Relaxed crystal structures

Mn2Fe3Ga3 (Pmmm), relaxed in r2SCAN:
{"group": "Pmmm", "cell": {"a": 3.843, "b": 3.772, "c": 7.233}, "sites": [["Ga", "1a", 0, 0, 0], ["Ga", "1f", 0.5, 0.5, 0], ["Mn", "2r", 0, 0.5, 0.2511], ["Fe", "2s", 0.5, 0, 0.2569], ["Ga", "1c", 0, 0, 0.5], ["Fe", "1h", 0.5, 0.5, 0.5]]}
